Relaxed point defects in In3SbTe2 (Immm)

Each is one defect in a periodic cell, named by the atoms that it adds and removes. Nearby atoms may have rearranged, and its site needn't be the most stable one. Unless it was free, the lattice is the bulk crystal's, which may come from another functional.

One In vacancy (In23Sb8Te16), relaxed in r2SCAN+rVV10:
47
Lattice="-8.6874 6.0997 0 0 12.1993 0 0 24.3987 -13.0623" pbc="T T T"
In -2.162 27.435 -10.997
In -6.525 27.462 -10.997
In -6.525 33.535 -10.997
In -2.162 33.562 -10.997
Te -2.165 24.399 -10.842
Te -6.522 30.498 -10.842
Te -2.196 30.498 -10.788
Te -6.492 36.598 -10.788
Te -4.344 21.349 -8.77
Te 0 21.341 -8.797
Te -4.344 27.449 -8.77
Te 0 27.456 -8.797
In -4.254 24.399 -8.661
In -4.434 30.498 -8.661
In 0 18.299 -8.575
In 0 24.399 -8.642
In -2.186 15.254 -6.531
Sb -6.533 18.299 -6.531
Sb -2.196 18.299 -6.531
In -2.186 21.344 -6.531
In -6.501 21.354 -6.531
Sb -6.491 24.399 -6.531
Sb -2.154 24.399 -6.531
In -6.501 27.443 -6.531
In 0 18.299 -4.487
In -4.254 12.199 -4.401
In 0 12.199 -4.42
In -4.434 18.299 -4.401
Te 0 9.142 -4.266
Te -4.344 15.249 -4.292
Te 0 15.257 -4.266
Te -4.344 21.349 -4.292
Te -2.196 6.1 -2.274
Te -6.492 12.199 -2.274
Te -2.165 12.199 -2.22
Te -6.522 18.299 -2.22
In -6.525 9.136 -2.066
In -2.162 9.163 -2.066
In -2.162 15.236 -2.066
In -6.525 15.263 -2.066
Sb -4.344 3.05 0
Sb 0 3.226 0
In -4.366 6.1 0
In 0 6.1 0
Sb 0 8.973 0
Sb -4.344 9.15 0
In -4.322 12.199 0

One Te vacancy (In24Sb8Te15), relaxed in r2SCAN+rVV10:
47
Lattice="-8.6874 6.0997 0 0 12.1993 0 0 24.3987 -13.0623" pbc="T T T"
Sb -4.379 27.468 -13.034
Sb -8.637 33.558 -13.013
Sb -4.392 33.558 -13.013
In -8.671 36.585 -13.044
In -4.358 36.585 -13.044
Sb -8.65 39.667 -13.034
In -6.515 27.152 -10.976
In -2.17 27.463 -10.991
In -6.515 32.207 -10.976
In -2.172 33.563 -10.991
Te -2.176 24.417 -10.818
Te -2.166 30.517 -10.818
Te -6.515 36.462 -10.807
Te -4.342 21.354 -8.805
Te -8.646 27.466 -8.804
Te -4.384 27.466 -8.804
Te 0.001 27.454 -8.805
In -8.669 24.384 -8.636
In -4.361 24.384 -8.636
In -0.045 24.411 -8.574
In -4.296 30.511 -8.574
In -2.132 15.249 -6.556
Sb -6.515 18.31 -6.563
In -2.21 21.348 -6.556
In -6.515 21.353 -6.568
Sb -2.146 18.301 -6.53
Sb -6.515 24.41 -6.547
Sb -2.196 24.4 -6.53
In -6.515 27.458 -6.514
In -4.361 12.209 -4.458
In -0.016 12.207 -4.482
In -4.325 18.306 -4.482
In -8.668 24.408 -4.458
Te -8.681 15.253 -4.265
Te -4.349 15.253 -4.265
Te -8.682 21.363 -4.28
Te -4.347 21.363 -4.28
Te -2.191 6.08 -2.251
Te -2.151 12.18 -2.251
Te -6.515 18.323 -2.266
Te -6.515 12.221 -2.238
In -6.515 9.163 -2.059
In -6.515 15.274 -2.085
In -2.231 9.12 -2.006
In -2.111 15.219 -2.006
In -4.327 6.095 -0.026
In -0.014 12.195 -0.026
